Relaxed crystal structures

Na2TlCuO2 (I4/mmm), relaxed in r2SCAN+rVV10:
{"group": "I4/mmm", "cell": {"a": 4.151, "c": 11.01}, "sites": [["Na", "4d", 0, 0.5, 0.25], ["Tl", "2a", 0, 0, 0], ["Cu", "2b", 0, 0, 0.5], ["O", "4e", 0, 0, 0.3377]]}

KNa2CuO2 (I4/mmm), relaxed in r2SCAN+rVV10:
{"group": "I4/mmm", "cell": {"a": 4.589, "c": 9.082}, "sites": [["Na", "4d", 0, 0.5, 0.25], ["K", "2a", 0, 0, 0], ["Cu", "2b", 0, 0, 0.5], ["O", "4e", 0, 0, 0.3045]]}

K3CuO2 (I4/mmm), relaxed in r2SCAN+rVV10:
{"group": "I4/mmm", "cell": {"a": 5.333, "c": 8.739}, "sites": [["K", "4d", 0, 0.5, 0.25], ["K", "2a", 0, 0, 0], ["Cu", "2b", 0, 0, 0.5], ["O", "4e", 0, 0, 0.2968]]}

K3CuO (Pm-3m), relaxed in r2SCAN+rVV10:
{"group": "Pm-3m", "cell": {"a": 5.224}, "sites": [["Cu", "1a", 0, 0, 0], ["O", "1b", 0.5, 0.5, 0.5], ["K", "3c", 0, 0.5, 0.5]]}

K6CuBiO2 (Cmmm), relaxed in r2SCAN+rVV10:
{"group": "Cmmm", "cell": {"a": 8.945, "b": 7.655, "c": 8.102}, "sites": [["Cu", "2a", 0, 0, 0], ["O", "4g", 0.2, 0, 0], ["K", "2b", 0.5, 0, 0], ["Bi", "2c", 0.5, 0, 0.5], ["K", "2d", 0, 0, 0.5], ["K", "8m", 0.25, 0.25, 0.2217]]}

K6CuAsO2 (Cmmm), relaxed in r2SCAN+rVV10:
{"group": "Cmmm", "cell": {"a": 8.974, "b": 7.392, "c": 7.663}, "sites": [["Cu", "2a", 0, 0, 0], ["O", "4g", 0.1986, 0, 0], ["K", "2b", 0.5, 0, 0], ["As", "2c", 0.5, 0, 0.5], ["K", "2d", 0, 0, 0.5], ["K", "8m", 0.25, 0.25, 0.2364]]}

K6CuBiO2 (C2/m), relaxed in r2SCAN+rVV10:
{"group": "C2/m", "cell": {"a": 10.835, "b": 5.502, "c": 10.644, "beta": 117.91}, "sites": [["Cu", "2a", 0, 0, 0], ["Bi", "2d", 0, 0.5, 0.5], ["O", "4i", 0.9011, 0, 0.0954], ["K", "4i", 0.7884, 0, 0.2607], ["K", "4i", 0.1191, 0, 0.3548], ["K", "4i", 0.3659, 0, 0.1049]]}

K6CuAsO2 (C2/m), relaxed in r2SCAN+rVV10:
{"group": "C2/m", "cell": {"a": 10.612, "b": 5.307, "c": 10.583, "beta": 120.26}, "sites": [["Cu", "2a", 0, 0, 0], ["As", "2d", 0, 0.5, 0.5], ["O", "4i", 0.9081, 0, 0.1021], ["K", "4i", 0.7908, 0, 0.2628], ["K", "4i", 0.1286, 0, 0.3712], ["K", "4i", 0.3704, 0, 0.1171]]}
